Relaxed point defects in Sb2O2Ba5 (Pnma)

Each is one defect in a periodic cell, named by the atoms that it adds and removes. Nearby atoms may have rearranged, and its site needn't be the most stable one. Unless it was free, the lattice is the bulk crystal's, which may come from another functional.

One O vacancy (Ba40O15Sb16, charge +2), relaxed in r2SCAN:
71
Lattice="-7.5021 0 7.5974 7.5021 0 7.5974 0 22.2553 0" pbc="T T T"
O 0 0.253 0.027
O -0.001 10.877 0.027
Ba 0.045 2.74 0.201
Ba 0.04 8.388 0.202
O 0.248 16.691 0.541
Ba -1.887 22.074 1.95
Ba -1.887 11.304 1.953
Ba -0.923 16.693 2.845
Sb -0.014 2.412 3.697
Sb -0.011 8.717 3.694
O -3.732 0.257 3.79
O -3.733 10.873 3.79
Sb 0.043 13.603 3.882
Sb 0.046 19.78 3.883
Ba 3.605 14.343 4.049
Ba 3.603 19.038 4.046
Ba -3.884 14.34 4.064
Ba -3.882 19.041 4.063
O -3.864 5.564 4.324
O 3.304 5.563 4.409
Ba 0.761 5.564 4.634
Ba 5.593 0.105 5.669
Ba -1.852 0.181 5.739
Ba 1.868 0.171 5.705
Ba -1.853 10.941 5.741
Ba 1.865 10.951 5.705
Ba 5.59 11.024 5.668
Ba 4.558 5.562 6.44
Ba -2.757 5.564 6.664
O -0.235 5.561 6.966
Ba -0.138 14.346 7.381
Ba -0.136 19.039 7.382
O 0.016 0.376 7.639
Sb -3.867 2.502 7.614
Sb 3.777 2.498 7.647
Sb -3.87 8.624 7.613
Sb 3.776 8.632 7.646
O 0.014 10.745 7.64
Sb -3.696 13.582 7.563
Sb 3.77 13.585 7.56
Sb -3.695 19.799 7.563
Sb 3.773 19.797 7.559
Ba 0.19 3.193 7.882
Ba 0.187 7.931 7.879
O 0.243 16.692 8.193
Ba -4.666 16.692 8.542
Ba 2.826 16.693 8.554
Ba -1.86 0.008 9.501
Ba -1.863 11.112 9.501
Ba 1.882 11.14 9.493
Ba -5.593 11.284 9.521
Ba -5.591 22.091 9.52
Ba 1.883 22.237 9.494
Ba -0.918 16.693 10.482
O -3.502 16.689 10.836
O 3.996 16.689 10.842
Ba -3.732 3.119 11.124
Ba 3.994 3.099 11.139
Ba -3.736 8.009 11.124
Ba 3.995 8.031 11.141
O -3.757 0.276 11.379
O -3.758 10.852 11.38
Sb 0.034 13.563 11.418
Sb 0.039 19.822 11.42
Sb -0.084 2.587 11.465
Sb -0.082 8.54 11.468
Ba 1.26 5.561 12.364
Ba 1.909 0.119 13.249
Ba 1.91 11.009 13.25
Ba -0.138 14.343 14.93
Ba -0.136 19.041 14.932

One O vacancy (Ba40O15Sb16, charge +1, atomic moments summing to 0.2 μB), relaxed in r2SCAN:
71
Lattice="-7.5021 0 7.5974 7.5021 0 7.5974 0 22.2553 0" pbc="T T T"
O 0.014 0.274 0.021
O 0.014 10.853 0.022
Ba 0.088 2.881 0.227
Ba 0.088 8.248 0.229
O 0.233 16.689 0.54
Ba -1.877 11.261 1.931
Ba -1.878 22.119 1.929
Ba -0.944 16.692 2.833
Sb -0.016 2.411 3.727
Sb -0.016 8.721 3.727
O -3.732 0.234 3.789
O -3.732 10.894 3.79
Sb 0.051 13.61 3.856
Sb 0.052 19.763 3.856
Ba 3.619 19.045 4.05
Ba -3.889 14.33 4.055
Ba 3.619 14.332 4.051
Ba -3.888 19.048 4.052
O -3.969 5.567 4.384
O 3.381 5.566 4.439
Ba 0.809 5.561 4.649
Ba -1.854 0.15 5.723
Ba 1.885 0.146 5.701
Ba -1.854 10.977 5.724
Ba 1.884 10.981 5.701
Ba 4.523 5.563 6.604
Ba -2.832 5.563 6.684
O -0.265 5.565 6.958
Ba -0.13 14.336 7.364
Ba -0.128 19.046 7.367
O 0.017 0.286 7.618
Sb -3.803 2.449 7.639
Sb -3.802 8.685 7.641
O 0.017 10.837 7.619
Sb -3.694 13.601 7.56
Sb 3.794 13.595 7.555
Sb -3.694 19.774 7.559
Sb 3.793 19.782 7.555
Sb 3.752 2.453 7.664
Sb 3.754 8.68 7.665
Ba 0.137 3.158 7.82
Ba 0.139 7.969 7.824
O 0.243 16.69 8.171
Ba -4.69 16.692 8.559
Ba 2.818 16.693 8.555
Ba -1.86 11.155 9.498
Ba 1.885 11.167 9.491
Ba -5.589 11.259 9.508
Ba -5.588 22.122 9.506
Ba -1.861 22.224 9.496
Ba 1.885 22.213 9.491
Ba -0.933 16.692 10.453
O -3.509 16.687 10.842
O 3.984 16.687 10.843
Ba -3.684 3.131 11.158
Ba 3.937 3.118 11.177
Ba -3.682 7.997 11.157
Ba 3.937 8.012 11.175
O -3.745 0.249 11.384
Sb -0.047 2.498 11.391
Sb -0.042 8.634 11.388
O -3.744 10.878 11.384
Sb 0.045 13.586 11.429
Sb 0.043 19.79 11.429
Ba 1.061 5.561 12.242
Ba -1.882 0.119 13.282
Ba 1.904 0.12 13.264
Ba -1.881 11.009 13.282
Ba 1.904 11.01 13.264
Ba -0.135 14.335 14.932
Ba -0.133 19.045 14.934

One Sb vacancy (Ba40O16Sb15, charge +3), relaxed in r2SCAN:
71
Lattice="-7.5021 0 7.5974 7.5021 0 7.5974 0 22.2553 0" pbc="T T T"
O 0.012 10.928 0.014
Ba -0.148 3.175 0.183
Ba 0.109 8.014 0.239
O 0.29 16.668 0.567
Ba -1.882 11.188 1.914
Ba 1.806 22.132 1.947
Ba -0.889 16.602 2.857
Sb 0.029 2.468 3.696
Ba -3.596 7.953 3.68
Sb -0.045 8.686 3.742
O -3.718 0.506 3.822
O -3.744 11.06 3.824
Sb -0.007 19.827 3.824
Sb 0.07 13.558 3.866
Ba -3.858 14.191 4.043
Ba 3.615 14.286 4.009
Ba -3.879 18.93 4.004
Ba 3.585 18.967 4.041
O 3.417 5.573 4.405
O -3.951 5.459 4.584
Ba 0.842 5.631 4.721
Ba -1.771 0.096 5.605
Ba 1.891 0.129 5.69
Ba 5.613 10.945 5.725
Ba -1.861 10.997 5.713
Ba 1.887 10.953 5.701
Ba 4.682 5.736 6.593
Ba -2.895 5.455 6.844
O -0.376 5.533 7.002
Ba -0.108 14.215 7.378
Ba -0.114 18.938 7.365
Sb 3.805 2.509 7.537
Sb 3.811 13.576 7.528
Sb -3.72 19.964 7.526
O -7.431 0.377 7.573
O -0.041 0.475 7.6
Sb -3.76 8.587 7.589
O -0.004 10.965 7.619
Sb -3.707 13.578 7.576
Sb 3.748 19.816 7.566
Sb 3.687 8.665 7.742
Ba 0.372 3.253 7.825
Ba 0.08 8.009 7.828
O 0.248 16.651 8.182
Ba 2.843 16.607 8.545
Ba -4.621 16.698 8.461
Ba 1.901 0.026 9.458
Ba -5.625 11.184 9.494
Ba -1.861 11.192 9.526
Ba 1.884 11.172 9.505
Ba 5.62 22.219 9.462
Ba -1.788 22.154 9.556
Ba -0.907 16.623 10.471
O 4.027 16.635 10.828
O -3.505 16.694 10.78
Ba 3.941 3.234 10.992
Ba -3.672 8.027 11.133
O -3.748 0.334 11.314
Sb -0.037 2.493 11.326
Sb -0.05 8.651 11.353
O -3.754 10.839 11.376
Sb 0.058 19.827 11.404
Ba -3.653 3.145 11.461
Sb 0.041 13.568 11.456
Ba 0.936 5.619 12.341
Ba 1.827 0.078 13.183
Ba -1.855 0.082 13.281
Ba 1.861 10.967 13.281
O -0.249 5.563 14.574
Ba -0.186 18.941 14.946
Ba -0.096 14.235 14.964

One Sb vacancy (Ba40O16Sb15, charge +1), relaxed in r2SCAN:
71
Lattice="-7.5021 0 7.5974 7.5021 0 7.5974 0 22.2553 0" pbc="T T T"
Ba -0.005 3.155 0.245
Ba 0.115 7.948 0.236
O 0.265 16.665 0.571
Ba -1.897 11.24 1.925
Ba -1.852 22.172 1.887
Ba 1.867 22.198 1.899
Ba -0.923 16.63 2.853
Sb -0.02 2.453 3.743
Ba -3.572 7.786 3.679
Sb -0.05 8.674 3.742
O -3.727 0.373 3.78
O 3.743 10.99 3.792
O -3.757 11.492 3.835
Sb 0.079 13.561 3.832
Sb 0.028 19.81 3.83
Ba 3.647 14.255 4.003
Ba -3.88 18.985 4.014
Ba 3.619 18.989 4.027
Ba -3.885 14.192 4.061
O 3.437 5.588 4.376
O -3.953 5.449 4.521
Ba 0.874 5.571 4.726
Ba -1.822 0.131 5.685
Ba 1.903 0.115 5.671
Ba -1.877 11.05 5.704
Ba 1.877 10.99 5.696
Ba 5.606 10.972 5.717
Ba 4.666 5.624 6.6
Ba -2.912 5.259 6.816
O -0.348 5.504 7.016
Ba -0.094 14.17 7.367
Ba -0.127 18.962 7.353
Sb 3.8 13.557 7.51
Sb 3.78 19.788 7.537
Sb -3.727 19.865 7.548
O -7.456 0.367 7.598
O 0.011 0.373 7.602
Sb 3.788 2.469 7.58
Sb -3.751 8.536 7.566
O -0.012 11.411 7.585
Sb -3.721 13.567 7.589
Sb 3.676 8.642 7.745
Ba 0.297 3.142 7.837
Ba 0.054 7.847 7.831
O 0.262 16.676 8.187
Ba 2.839 16.625 8.534
Ba -4.662 16.668 8.516
Ba -5.626 11.195 9.483
Ba -1.872 11.206 9.51
Ba 1.868 11.244 9.502
Ba -1.829 22.203 9.507
Ba 1.895 22.181 9.47
Ba -0.9 16.634 10.454
O -3.495 16.679 10.806
O 4.012 16.688 10.806
Ba 3.883 3.094 11.052
Ba -3.66 7.978 11.116
O -3.735 0.356 11.344
Sb -0.017 2.482 11.326
Ba -3.651 3.119 11.253
Sb -0.032 8.626 11.338
Sb 0.04 19.819 11.424
Sb -0.001 13.548 11.476
Ba 0.939 5.559 12.372
Ba -1.839 0.119 13.287
Ba 1.887 0.154 13.264
Ba 1.863 10.998 13.286
O -0.266 5.582 14.609
Ba -0.142 18.958 14.932
Ba -0.102 14.186 14.991
O 0.001 11.193 15.189

One Sb vacancy (Ba40O16Sb15, charge +2, atomic moments summing to 0.2 μB), relaxed in r2SCAN:
71
Lattice="-7.5021 0 7.5974 7.5021 0 7.5974 0 22.2553 0" pbc="T T T"
Ba -0.073 3.16 0.226
Ba 0.116 7.951 0.242
O 0.276 16.663 0.585
Ba -1.899 11.218 1.926
Ba 1.834 22.165 1.925
Ba -0.904 16.607 2.867
Sb -0.006 2.475 3.725
Ba -3.548 7.796 3.69
Sb -0.055 8.667 3.744
O -3.727 0.423 3.793
O 3.741 10.945 3.792
O -3.757 11.442 3.84
Sb 0.079 13.555 3.842
Sb 0.006 19.819 3.822
Ba 3.637 14.257 4
Ba -3.883 18.956 4.003
Ba 3.601 18.969 4.023
Ba -3.882 14.175 4.06
O 3.435 5.586 4.369
O -3.929 5.426 4.559
Ba 0.869 5.603 4.74
Ba -1.8 0.098 5.643
Ba 1.899 0.12 5.676
Ba -1.881 11.028 5.713
Ba 1.88 10.967 5.708
Ba 5.603 10.96 5.724
Ba 4.694 5.692 6.567
Ba -2.906 5.299 6.844
O -0.368 5.503 7.026
Ba -0.099 14.159 7.378
Ba -0.122 18.945 7.363
Sb 3.8 2.503 7.536
Sb 3.799 13.558 7.517
Sb 3.763 19.813 7.548
Sb -3.731 19.917 7.545
O -7.446 0.387 7.587
O -0.013 0.421 7.6
Sb -3.762 8.529 7.559
O -7.5 11.205 7.594
O -0.012 11.358 7.592
Sb -3.72 13.563 7.597
Ba 0.35 3.181 7.833
Ba 0.059 7.868 7.842
Sb 3.671 8.625 7.757
O 0.265 16.669 8.196
Ba 2.853 16.608 8.526
Ba -4.642 16.668 8.482
Ba -5.629 11.19 9.485
Ba -1.87 11.203 9.515
Ba 1.873 11.208 9.503
Ba -1.814 22.18 9.528
Ba 1.896 22.212 9.461
Ba 5.631 22.188 9.463
Ba -0.897 16.618 10.464
O -3.5 16.681 10.788
O 4.02 16.67 10.805
Ba 3.915 3.147 11.009
Ba -3.671 8.008 11.123
O -3.744 0.359 11.323
Sb -0.029 2.503 11.32
Ba -3.649 3.135 11.339
Sb -0.042 8.629 11.34
Sb 0.039 19.829 11.415
Sb 0.002 13.551 11.468
Ba 0.954 5.59 12.362
Ba 1.854 0.111 13.223
Ba -1.845 0.106 13.278
Ba 1.864 10.986 13.288
O -0.234 5.574 14.599
Ba -0.168 18.938 14.947
Ba -0.101 14.169 14.99

One Ba vacancy (Ba39O16Sb16, charge -2), loosely relaxed in r2SCAN:
71
Lattice="-7.5021 0 7.5974 7.5021 0 7.5974 0 22.2553 0" pbc="T T T"
Ba 0.032 3.314 0.208
Ba 0.031 7.816 0.205
O 0.263 16.693 0.591
Ba 1.875 11.28 1.9
Ba -0.951 16.687 2.813
Sb -0.056 2.431 3.77
Sb -0.054 8.687 3.772
O -3.746 11.389 3.802
O 3.747 11.506 3.832
O 3.748 21.876 3.833
O -3.745 22 3.802
O 3.207 5.565 3.874
Sb 0.022 13.619 3.85
Sb 0.028 19.773 3.857
Ba -3.867 14.261 4.023
Ba 3.608 14.272 4.041
Ba -3.867 19.118 4.021
Ba 3.609 19.11 4.046
O -4.006 5.565 4.377
Ba 0.871 5.567 4.783
Ba -1.877 0.048 5.706
Ba 5.63 0.036 5.705
Ba -5.615 0.06 5.702
Ba 1.879 0.055 5.701
Ba -5.617 11.066 5.699
Ba -1.877 11.08 5.705
Ba 1.877 11.067 5.698
Ba 5.63 11.089 5.704
Ba -3.108 5.568 6.812
O -0.462 5.563 7.108
Ba -0.136 14.266 7.377
Ba -0.134 19.117 7.377
Sb -3.709 13.63 7.546
Sb -3.705 19.761 7.543
Sb 3.731 2.485 7.575
Sb 3.732 8.639 7.575
O 0 11.422 7.585
Sb 3.798 13.635 7.561
Sb 3.8 19.759 7.557
O 0 21.964 7.587
Sb -3.748 2.339 7.715
Sb -3.748 8.777 7.71
Ba 0.064 3.221 7.823
Ba 0.065 7.908 7.821
O 0.238 16.692 8.192
Ba -4.692 16.687 8.569
Ba 2.783 16.687 8.592
Ba -1.881 11.307 9.524
Ba 1.889 11.268 9.472
Ba 5.628 11.275 9.485
Ba -5.624 22.104 9.496
Ba -1.88 22.077 9.525
Ba 1.892 22.114 9.471
Ba 5.631 22.108 9.487
Ba -0.959 16.686 10.432
O -3.501 16.691 10.804
O 4.002 16.69 10.816
Ba 3.914 3.237 11.088
Ba 3.911 7.892 11.087
Sb 0.028 2.384 11.32
Sb 0.031 8.73 11.321
Ba -3.574 3.295 11.359
Ba -3.577 7.838 11.361
Sb 0.073 13.626 11.429
Sb 0.078 19.767 11.436
Ba 0.9 5.571 12.249
O 0.493 5.565 14.674
Ba -0.115 14.269 14.949
Ba -0.114 19.114 14.949
O 0.003 11.485 15.173
O 0.004 21.902 15.174

One interstitial O atom (Ba40O17Sb16, charge -2), relaxed in r2SCAN:
73
Lattice="-7.5021 0 7.5974 7.5021 0 7.5974 0 22.2553 0" pbc="T T T"
Ba 0.058 3.166 0.187
Ba 0.066 7.952 0.228
O 0.199 16.661 0.619
Ba -1.881 11.316 1.91
Ba 1.862 22.108 1.902
Ba -0.932 16.679 2.885
Sb -0.094 2.438 3.663
Ba -3.645 3.169 3.725
Sb -0.09 8.706 3.729
O -3.753 11.53 3.809
Sb 0.065 13.59 3.836
Sb 0.039 19.763 3.845
O -3.765 21.853 3.829
O 3.73 21.881 3.818
Ba -3.888 14.288 4.048
Ba 3.626 14.27 4.037
Ba -3.887 19.094 4.043
Ba 3.601 19.117 4.052
O -4.075 5.543 4.428
O 3.501 5.497 4.472
Ba 0.959 5.54 4.612
Ba 1.927 11.003 5.639
Ba -1.869 0.037 5.721
Ba 5.554 0.047 5.73
Ba 1.843 0.192 5.712
Ba -1.872 11.125 5.676
Ba -5.647 22.148 5.724
Ba 4.527 5.538 6.75
Ba -2.762 5.553 6.834
O -0.098 5.761 6.858
Ba -0.082 14.256 7.334
Ba -0.089 19.103 7.327
Sb -3.864 2.335 7.484
Sb -3.835 8.734 7.488
Sb 3.782 13.599 7.519
O 0.024 11.313 7.554
Sb -3.691 13.619 7.564
Sb -3.691 19.715 7.568
Sb 3.74 19.767 7.55
O -0.013 21.826 7.588
O 7.453 21.886 7.601
Ba 0.178 8.053 7.735
Sb 3.678 2.437 7.811
Sb 3.755 8.699 7.769
O 0.284 16.647 8.156
Ba -0.125 3.723 8.32
Ba -4.747 16.684 8.577
Ba 2.826 16.68 8.552
O -2.072 5.226 9.389
Ba -5.597 11.22 9.481
Ba -1.878 11.293 9.506
Ba 1.897 11.316 9.476
Ba -1.889 22.021 9.514
Ba 1.836 22.092 9.5
Ba 5.589 22.063 9.528
Ba -0.999 16.693 10.355
Ba -2.992 7.243 10.57
Ba -3.277 3.465 10.767
O -3.531 16.693 10.787
O 4.023 16.68 10.79
Ba 3.86 7.89 11.276
Sb 0.112 8.744 11.341
O -3.733 11.55 11.386
Sb 0.017 13.626 11.435
Sb 0.048 2.342 11.549
Sb 0 19.722 11.464
Ba 0.872 5.559 12.367
Ba -1.894 11.014 13.267
Ba 1.87 11.152 13.28
O -0.337 5.575 14.644
Ba -0.157 14.26 14.97
Ba -0.19 19.094 14.984
O -0.015 11.374 15.17

One interstitial O atom (Ba40O17Sb16, charge -3, atomic moments summing to 0.2 μB), relaxed in r2SCAN:
73
Lattice="-7.5021 0 7.5974 7.5021 0 7.5974 0 22.2553 0" pbc="T T T"
Ba 0.004 3.18 0.141
Ba 0.029 7.931 0.166
O 0.217 16.661 0.613
Ba -1.874 11.324 1.9
Ba 1.856 22.1 1.893
Ba -0.925 16.674 2.871
Sb -0.114 2.424 3.621
Sb -0.099 8.708 3.671
O -3.731 11.559 3.812
Sb 0.073 13.593 3.842
Sb 0.04 19.754 3.846
O -3.759 21.83 3.827
O 3.732 21.854 3.801
Ba 3.612 14.272 4.026
Ba 3.585 19.11 4.037
Ba -3.854 14.283 4.074
Ba -3.862 19.093 4.052
O 3.435 5.505 4.525
O -4.097 5.53 4.588
Ba 0.885 5.539 4.561
Ba 1.925 10.981 5.629
Ba -1.863 0.074 5.71
Ba 1.84 0.192 5.688
Ba -1.854 11.064 5.678
Ba -5.6 11.165 5.689
Ba -5.638 22.135 5.721
Ba 5.566 22.245 5.712
O -0.174 5.758 6.791
Ba -2.798 5.541 6.919
Ba 4.378 5.544 6.858
Ba -0.077 14.244 7.327
Ba -0.085 19.106 7.312
Sb -3.886 2.32 7.521
Sb -3.824 8.745 7.526
Sb 3.796 13.637 7.51
Sb 3.744 19.727 7.536
O 0.041 11.352 7.557
Sb -3.654 13.62 7.563
Sb -3.673 19.715 7.566
O -0.004 21.813 7.572
O 7.463 21.825 7.591
Sb 3.807 8.807 7.709
Sb 3.733 2.329 7.753
Ba 0.257 7.948 7.843
O 0.268 16.646 8.144
Ba 0.027 3.859 8.424
Ba -4.737 16.677 8.557
Ba 2.796 16.677 8.597
O -2.018 5.27 9.506
Ba -5.596 11.228 9.474
Ba -1.856 11.288 9.504
Ba 1.919 11.33 9.472
Ba -1.878 22.045 9.498
Ba 5.587 22.036 9.512
Ba 1.854 22.074 9.48
Ba -1.018 16.684 10.33
Ba -3.011 7.272 10.668
Ba -3.26 3.491 10.824
O -3.546 16.691 10.774
O 4.041 16.677 10.81
Ba 3.812 7.793 11.207
Ba 3.803 3.226 11.272
Sb 0.113 8.81 11.382
O -3.73 11.565 11.376
Sb 0.058 13.657 11.418
Sb 0.02 19.694 11.437
Sb 0.068 2.28 11.564
Ba 0.818 5.557 12.301
Ba -1.875 11.085 13.254
O -0.453 5.575 14.609
Ba -0.146 14.265 14.95
Ba -0.19 19.079 14.963
O 0.007 11.463 15.163

One interstitial Sb atom (Ba40O16Sb17, charge +1), loosely relaxed in r2SCAN:
73
Lattice="-7.5021 0 7.5974 7.5021 0 7.5974 0 22.2553 0" pbc="T T T"
O 0.016 0.218 0.025
Ba -0.018 3.118 0.302
Ba -0.008 7.687 0.253
O 0.333 16.589 0.605
Ba 1.855 10.997 1.916
Ba -1.881 11.225 1.905
Ba 1.865 22.239 1.924
Ba -0.889 16.581 2.865
Sb -0.196 8.51 3.746
O -3.776 11.281 3.824
Sb 0.01 19.766 3.782
O -3.753 21.999 3.818
Sb -0.164 2.48 3.853
Sb 0.066 13.453 3.896
Ba 3.605 14.328 3.969
Ba -3.838 19.075 4.037
Ba 3.615 19.111 3.954
Ba -3.858 14.168 4.06
Ba 1.238 5.537 4.512
O 3.755 5.55 4.701
Ba -1.887 0.036 5.685
Ba 5.625 0.014 5.714
Ba -1.848 10.912 5.692
Ba 1.895 10.877 5.652
Ba 5.63 10.992 5.709
Ba 1.879 22.247 5.669
Ba -2.219 5.529 5.846
O 0.195 5.538 6.852
O 6.812 5.435 7.041
Ba 4.315 5.497 7.101
Ba -0.125 19.086 7.321
Ba -0.104 14.306 7.395
Sb -3.777 2.83 7.549
Sb -3.8 8.17 7.536
Sb 3.755 13.56 7.481
Sb 3.832 19.685 7.519
Sb 3.689 2.24 7.62
O -0.005 10.724 7.593
O -7.476 11.333 7.592
Sb -3.693 13.388 7.629
Sb -3.79 19.861 7.573
O -0.024 21.823 7.554
Sb 3.782 8.747 7.659
Ba 0.268 3.233 7.752
Ba 0.252 7.937 7.824
O 0.235 16.642 8.2
Ba -4.592 16.626 8.435
Sb -4.679 5.495 8.538
Ba 2.832 16.636 8.613
Ba 1.887 21.959 9.436
Ba -1.809 11.088 9.545
Ba 1.893 11.248 9.458
Ba -1.829 22.052 9.535
Ba 5.606 22.062 9.481
Ba -0.905 16.67 10.476
O -3.491 16.646 10.726
O 4.053 16.605 10.854
Ba 3.712 3.051 11.015
Ba 3.692 7.915 11.037
Ba -3.306 3.384 11.208
Ba -3.357 7.845 11.236
Sb 0.069 2.403 11.254
O -3.712 10.682 11.341
Sb 0.091 8.56 11.376
Sb 0.022 13.509 11.408
O -3.741 21.925 11.375
Sb 0.054 19.746 11.504
O 3.465 5.475 11.623
Ba 0.984 5.443 12.626
Ba 1.836 0.061 13.277
Ba 1.859 10.96 13.28
Ba -0.094 14.135 14.988
Ba -0.118 18.937 15.013

One interstitial Sb atom (Ba40O16Sb17, charge +3), relaxed in r2SCAN:
73
Lattice="-7.5021 0 7.5974 7.5021 0 7.5974 0 22.2553 0" pbc="T T T"
O 0.034 11.067 0.054
O -0.013 21.778 0.188
Ba 0.232 3.478 0.266
Ba 0.104 8.167 0.267
O 0.018 16.41 0.407
Sb -0.26 19.796 0.503
Ba 1.944 11.141 1.975
Ba -1.937 11.303 1.989
Ba -1.938 0.2 2.08
Ba -1.117 16.617 2.686
Sb 0.045 19.815 3.514
Sb 0.036 2.57 3.816
Sb -0.113 8.736 3.841
Sb 0.066 13.612 3.763
O -3.772 11.583 3.876
Ba 3.688 19.281 3.895
O -3.746 22.044 3.892
Ba 3.499 14.488 3.954
Ba -3.894 19.071 4.186
Ba -3.933 14.354 4.258
O -4.073 5.635 4.384
O 3.624 5.659 4.496
Ba 1.041 5.714 4.789
Ba 1.924 0.249 5.676
Ba -5.597 11.066 5.7
Ba 1.904 11.09 5.702
Ba 5.619 11.153 5.729
Ba -5.585 22.157 5.716
Ba -1.859 0.175 5.778
Ba -1.876 11.176 5.764
Ba -2.742 5.683 6.608
Ba 4.623 5.706 6.827
O -0.142 5.67 7.092
Ba -0.024 14.317 7.128
Ba -0.16 19.147 7.056
Sb 3.914 13.846 7.487
O 0.156 21.871 7.496
Sb 3.79 2.449 7.641
Sb -3.712 2.526 7.637
Sb -3.729 8.751 7.641
O 0.026 11.533 7.596
Ba -7.397 13.872 7.648
Sb 3.691 8.825 7.724
Sb 4.299 19.671 7.716
Sb -3.553 19.892 7.668
Sb -3.683 13.821 7.758
O 0.25 16.803 7.824
Ba 0.222 3.368 7.892
Ba 0.146 8.085 7.853
Ba -5.057 16.967 8.544
Ba 2.619 16.733 8.785
Ba -5.437 0.104 9.535
Ba 1.889 11.564 9.501
Ba 1.94 22.002 9.481
Ba -1.711 22.153 9.502
Ba -1.813 11.442 9.55
Ba -1.312 16.669 9.783
O -3.693 16.862 10.823
O 3.948 16.738 10.966
Ba -3.453 3.379 11.221
Ba 3.834 8.011 11.189
Ba -3.491 8.13 11.195
Ba 3.793 3.298 11.259
Sb 0.064 8.854 11.321
Sb 0.113 2.428 11.417
O -3.699 10.866 11.419
Sb 0.029 19.598 11.373
O -3.664 22.087 11.443
Sb -0.047 13.946 11.571
Ba 0.835 5.721 12.316
Ba -1.818 0.049 13.271
Ba -1.21 16.975 13.597
O -0.282 5.716 14.618

One interstitial Sb atom (Ba40O16Sb17, charge -1), relaxed in r2SCAN:
73
Lattice="-7.5021 0 7.5974 7.5021 0 7.5974 0 22.2553 0" pbc="T T T"
O -0.004 11.389 0.008
Ba -0.014 3.164 0.245
Ba -0.01 8.027 0.279
O 0.231 16.688 0.571
Ba 1.795 22.062 1.831
Ba -1.872 11.37 1.937
Ba -0.968 16.673 2.815
Ba -3.524 7.956 3.631
Sb -0.126 2.337 3.688
Sb -0.023 8.811 3.718
O 3.689 22.023 3.748
O -3.731 11.441 3.842
O 3.768 11.491 3.819
Sb -0.016 19.753 3.831
Sb 0.06 13.622 3.864
Ba 3.634 14.266 4.028
Ba -3.928 19.091 4.015
Ba 3.577 19.099 3.969
Ba -3.872 14.272 4.055
O 3.12 5.51 4.306
Ba 0.619 5.575 4.339
O -3.718 5.59 4.439
Ba 1.803 0.045 5.621
Ba -1.951 0.034 5.666
Ba 5.535 0.019 5.673
Ba -5.613 11.104 5.721
Ba 1.898 11.052 5.715
Ba 5.631 11.073 5.704
Ba -1.85 11.078 5.752
Ba 4.657 5.534 6.422
O -0.116 5.499 6.702
Ba -2.686 5.501 6.826
Ba -0.117 14.266 7.366
Ba -0.173 19.1 7.352
Sb -3.965 2.421 7.509
Sb 3.799 13.611 7.55
Sb -3.778 19.779 7.508
Sb 3.715 19.76 7.483
O 7.424 21.911 7.527
O -0.052 22.023 7.547
Sb 3.746 2.438 7.621
Sb -3.829 8.635 7.6
O 0.024 11.507 7.605
Sb -3.683 13.605 7.575
Ba 0.238 3.223 7.699
Sb 3.786 8.633 7.69
Ba 0.364 7.573 8.007
O 0.238 16.715 8.197
Ba -4.718 16.68 8.54
Ba 2.788 16.674 8.542
Ba 1.85 22.083 9.412
Ba -1.953 22.162 9.438
Ba -1.838 11.242 9.535
Ba -5.597 11.297 9.507
Ba 1.883 11.276 9.512
Ba 5.563 22.026 9.481
Sb -0.918 5.088 10.38
Ba -0.958 16.683 10.43
O -3.51 16.71 10.77
O 3.983 16.69 10.785
Ba -3.513 7.673 11.006
Ba -3.753 3.216 11.05
Ba 3.858 3.268 11.143
Sb -0.052 2.47 11.367
Sb 0.042 8.742 11.449
Sb -0.051 19.823 11.365
O 3.678 21.901 11.369
Sb 0.051 13.613 11.455
Ba 1.22 5.693 12.752
Ba 1.796 0.014 13.233
O -0.319 5.581 14.834
Ba -0.181 19.079 14.898
Ba -0.128 14.26 14.959

One interstitial Sb atom (Ba40O16Sb17, charge -3), relaxed in r2SCAN:
73
Lattice="-7.5021 0 7.5974 7.5021 0 7.5974 0 22.2553 0" pbc="T T T"
Ba 0.218 3.284 0.326
Ba 0.217 7.693 0.327
O 0.206 16.615 0.552
Ba -1.828 11.234 1.891
Ba -1.825 21.994 1.891
Ba -0.992 16.618 2.766
Sb -0.054 2.258 3.817
Sb -0.058 8.719 3.824
Sb 0.162 13.602 3.77
Sb 0.163 19.622 3.767
Ba -3.911 14.228 4.025
Ba 3.724 14.184 4.026
Ba -3.908 18.999 4.023
Ba 3.725 19.046 4.026
O -4.049 5.49 4.324
Ba 0.932 5.485 4.56
O 3.526 5.488 4.741
Ba -1.813 11.181 5.636
Ba -1.809 22.05 5.63
Ba -5.585 11.02 5.673
Ba 1.928 11.024 5.658
Ba -5.585 22.211 5.671
Ba 1.928 22.206 5.654
Ba -2.832 5.488 6.644
O -0.183 5.487 7.017
Ba 4.39 5.486 7.022
Ba -0.078 14.23 7.289
Ba -0.076 19.002 7.286
Sb -3.588 2.159 7.46
Sb -3.592 8.819 7.462
O 0.057 11.493 7.545
Sb 3.856 13.547 7.503
Sb -3.673 13.624 7.537
Sb -3.667 19.607 7.531
Sb 3.862 19.679 7.501
O 0.058 21.738 7.543
O -7.46 11.394 7.561
O -7.458 21.831 7.56
Sb 3.709 2.24 7.722
Ba 0.123 3.114 7.72
Ba 0.12 7.86 7.722
Sb 3.709 8.738 7.716
O 0.327 16.617 8.154
Ba 2.863 16.617 8.475
Ba -4.769 16.618 8.677
Sb -5.136 5.491 9.032
Ba -5.555 11.193 9.434
Ba 1.907 11.289 9.448
Ba 1.908 21.938 9.45
Ba -5.557 22.034 9.438
Ba -1.836 11.214 9.452
Ba -1.832 22.014 9.452
Ba -0.909 16.616 10.375
O 3.968 16.613 10.749
O -3.431 16.614 10.833
Ba -3.595 3.307 11.08
Ba -3.595 7.668 11.082
Ba 3.851 3.09 11.24
Ba 3.848 7.888 11.24
Sb 0.067 2.347 11.255
Sb 0.07 8.628 11.255
O -3.692 11.378 11.38
O 3.769 11.48 11.37
Sb 0.047 13.556 11.435
Sb 0.048 19.669 11.437
O 3.771 21.747 11.369
O -3.691 21.852 11.38
Ba 0.825 5.488 12.442
Ba -1.821 0.05 13.267
Ba -1.825 10.922 13.271
O -0.637 5.488 14.515
Ba -0.091 14.191 14.924
Ba -0.093 19.039 14.923
